Relaxed surfaces of CdHgIn4Se8 (F-43m)

Miller indices refer to the conventional cell with roughly a = 11.4 Å. A slab's termination, or an adsorbate's site, needn't be the most stable one. Unless it was free, the lattice is the bulk crystal's, which may come from another functional.

A (100) slab (4 Cd, 4 Hg, 16 In and 32 Se atoms), relaxed in r2SCAN with the first 26 atoms held:
56
Lattice="8.1004 0 0 0 16.2007 0 0 0 25.8356" pbc="T T F"
Se 4.05 2.185 11.373
Se 4.05 5.916 11.373
Se 4.05 10.285 11.373
Se 4.05 14.016 11.373
In 2.019 4.05 11.49
In 6.081 4.05 11.49
In 2.019 12.151 11.49
In 6.081 12.151 11.49
Se 0 2.174 11.591
Se 0 5.926 11.591
Se 0 10.275 11.591
Se 0 14.026 11.591
Hg 4.05 0 12.918
Hg 4.05 8.1 12.918
Se 1.876 4.05 14.244
Se 6.225 4.05 14.244
Se 1.876 12.151 14.244
Se 6.225 12.151 14.244
In 0 2.031 14.346
In 0 6.07 14.346
In 0 10.131 14.346
In 0 14.17 14.346
Se 1.865 0 14.463
Se 6.235 0 14.463
Se 1.865 8.1 14.463
Se 6.235 8.1 14.463
Se 2.16 8.223 8.229
Se 5.94 8.223 8.229
Se 2.16 16.078 8.229
Se 5.94 16.078 8.229
Hg 0 4.05 8.307
Se 2.426 4.05 8.628
Se 5.675 4.05 8.628
In 4.05 10.239 8.741
Se 2.14 12.151 8.673
Se 5.961 12.151 8.673
In 4.05 14.062 8.741
In 4.05 1.529 8.851
In 4.05 6.571 8.851
Cd 0 8.186 9.875
Cd 0 16.115 9.875
Cd 4.05 12.151 15.883
Cd 4.05 4.05 16.028
In 2.212 8.286 17.056
In 5.888 8.286 17.056
In 2.212 16.015 17.056
In 5.888 16.015 17.056
Se 0 9.895 17.165
Se 0 14.406 17.165
Se 0 1.635 17.274
Se 0 6.466 17.274
Se 4.05 1.753 17.546
Se 4.05 6.347 17.546
Hg 0 4.05 17.566
Se 4.05 10.097 17.646
Se 4.05 14.204 17.646

A (310) slab (6 Cd, 6 Hg, 24 In and 48 Se atoms), relaxed in r2SCAN with the first 34 atoms held:
84
Lattice="11.4556 0 0 0 18.113 0 0 0 25.3813" pbc="T T F"
Se 1.319 3.765 10.808
Se 1.538 12.813 10.813
Se 7.265 3.489 10.946
In 10.02 3.617 10.882
In 4.292 12.684 10.877
Se 7.047 12.536 10.951
Se 10.137 6.268 11.642
Se 4.19 15.329 11.651
Hg 2.864 1.811 11.785
In 1.436 6.342 11.79
Cd 0 10.868 11.785
In 1.436 15.393 11.78
Se 4.19 6.406 11.919
Se 10.137 15.467 11.928
Se 7.265 0.134 12.624
Se 7.047 9.199 12.619
In 10.02 0.005 12.688
In 4.292 9.051 12.693
Se 1.538 8.923 12.757
Se 1.319 17.97 12.762
Se 9.918 2.65 13.463
Se 4.409 11.702 13.453
In 7.164 2.714 13.591
Hg 8.592 7.245 13.596
In 7.164 11.776 13.601
Cd 5.728 16.302 13.596
Se 4.409 2.788 13.739
Se 9.918 11.84 13.73
Se 1.538 5.567 14.435
Se 1.319 14.633 14.431
In 4.292 5.439 14.499
In 10.02 14.485 14.505
Se 7.047 5.291 14.573
Se 7.265 14.357 14.569
Se 1.837 2.273 6.889
Se 6.771 2.001 7.08
Se 10.465 13.75 7.549
In 4.38 2.492 7.762
Se 4.057 5.043 8.04
Se 0.919 7.27 8.127
Se 3.989 13.708 8.166
In 1.388 4.562 8.254
Se 10.134 4.614 8.291
In 1.369 13.975 8.409
Cd 0.683 0.749 8.615
Se 7.085 16.548 8.732
Se 7.291 7.666 8.765
Hg 2.623 8.755 9.099
In 9.855 7.231 9.196
In 4.513 16.169 9.2
Se 1.738 16.508 9.172
Hg 9.135 14.924 9.406
In 7.184 1.055 9.475
Se 10.122 9.95 9.647
Se 4.434 0.841 9.866
Cd 5.907 5.628 9.91
Se 9.961 0.987 10.044
Se 4.493 10.049 10.06
In 7.579 9.96 10.166
In 1.851 17.209 15.215
Se 4.234 8.069 15.338
Se 10.221 17.121 15.321
Cd 0.18 3.428 15.471
Se 10.162 8.215 15.515
Se 4.394 17.219 15.734
In 1.457 8.001 15.906
Hg 3.407 12.246 15.975
In 4.128 1.825 16.186
Se 7.466 10.661 16.209
In 10.241 11 16.181
Hg 8.351 0.302 16.282
Se 1.563 1.39 16.616
Se 1.357 10.621 16.65
Cd 6.411 8.308 16.767
In 7.097 13.195 16.973
Se 4.406 4.442 17.09
In 7.116 4.495 17.127
Se 9.716 13.462 17.215
Se 6.647 1.786 17.254
Se 9.785 4.013 17.341
In 10.108 6.565 17.619
Se 4.737 13.419 17.832
Se 1.043 7.056 18.301
Se 7.565 6.784 18.492

A (100) slab (2 Cd, 2 Hg, 8 In and 16 Se atoms), relaxed in r2SCAN with the first 14 atoms held:
28
Lattice="8.1004 0 0 0 8.1004 0 0 0 24.5092" pbc="T T F"
Cd 0 0 10.054
Se 2.185 4.05 11.373
Se 5.916 4.05 11.373
In 4.05 2.019 11.49
In 4.05 6.081 11.49
Se 2.174 0 11.591
Se 5.926 0 11.591
Hg 0 4.05 12.918
Se 4.05 1.876 14.244
Se 4.05 6.225 14.244
In 2.031 0 14.346
In 6.07 0 14.346
Se 0 1.865 14.463
Se 0 6.235 14.463
Se 0 2.118 8.246
Se 0 5.982 8.246
Hg 4.05 0 8.27
Se 4.05 2.45 8.493
Se 4.05 5.65 8.493
In 1.722 4.05 8.819
In 6.378 4.05 8.819
Cd 4.05 4.05 16.107
Se 1.851 0 17.123
Se 6.249 0 17.123
In 0 2.069 17.104
In 0 6.032 17.104
Se 1.813 4.05 17.57
Se 6.288 4.05 17.57

A (110) slab (3 Cd, 3 Hg, 12 In and 24 Se atoms), relaxed in r2SCAN with the first 14 atoms held:
42
Lattice="8.1004 0 0 0 11.4556 0 0 0 24.6651" pbc="T T F"
Se 4.05 1.319 11.24
Se 0 1.538 11.251
In 0 4.292 11.394
In 4.05 10.02 11.406
Se 4.05 7.265 11.549
Se 0 7.047 11.559
Cd 0 0 13.425
Hg 4.05 2.864 13.425
Se 1.865 4.409 13.425
Se 6.235 4.409 13.425
In 2.031 7.164 13.425
In 6.07 7.164 13.425
Se 2.174 9.918 13.425
Se 5.926 9.918 13.425
Se 0 6.692 6.796
Se 4.05 7.55 6.895
Se 0 1.783 7.434
Se 4.05 1.02 7.45
In 0 4.395 7.875
In 4.05 9.855 7.915
Hg 0 8.068 8.926
Cd 4.05 6.13 9.039
In 2.018 1.401 9.256
In 6.083 1.401 9.256
Se 2.068 4.232 9.541
Se 6.032 4.232 9.541
Se 1.965 10.056 9.57
Se 6.136 10.056 9.57
Se 4.05 1.225 15.428
Se 0 1.607 15.428
Se 0 7.136 15.384
Se 4.05 7.174 15.376
In 0 4.378 15.518
In 4.05 9.928 15.491
Cd 4.05 4.875 16.674
Hg 0 9.356 16.842
In 2.028 1.422 17.056
In 6.072 1.422 17.056
Se 1.836 3.937 17.667
Se 6.264 3.937 17.667
Se 2.253 10.365 17.693
Se 5.847 10.365 17.693

A (311) slab (3 Cd, 3 Hg, 12 In and 24 Se atoms), relaxed in r2SCAN with the first 17 atoms held:
42
Lattice="8.1004 0 0 -4.0502 13.4329 0 0 0 24.742" pbc="T T F"
Se -1.865 9.207 10.644
Se 1.865 9.207 10.644
Se 0 2.622 10.714
Se 4.05 2.539 10.916
Cd 0 0 11.178
In 2.019 4.276 11.606
In 6.081 4.276 11.606
In 0 10.994 11.616
Hg 4.05 8.548 12.041
Se 0 6.016 12.314
Se 4.05 5.913 12.507
Se -1.876 12.777 12.569
Se 1.876 12.777 12.569
In 4.05 1.214 13.338
Se 2.185 3.101 14.098
Se 5.916 3.101 14.098
Se 0 9.949 14.168
Se 6.519 2.168 6.811
Se 3.891 8.975 6.936
Se -0.091 8.913 7.395
Cd 3.836 6.751 8.165
In -2.23 10.284 8.27
In 2.063 10.466 8.323
In -0.405 3.736 8.353
Hg 5.119 1.159 8.697
Se 4.108 12.221 8.665
Se 1.71 5.38 8.931
Se 0.094 12.197 9.003
Se 6.043 5.656 9.149
In -0.014 7.422 9.763
Se 4.023 9.971 14.249
Cd 0.322 7.304 14.733
Hg 0.098 1.764 14.9
In 4.258 5.127 15.007
In 1.947 11.754 14.982
In -2.001 11.578 15.424
Se -0.031 13.358 15.828
Se -1.832 6.42 16.118
Se 3.921 13.077 16.245
Se 2.488 6.648 16.281
In 4.544 8.38 16.31
Se -2.441 10.214 17.645
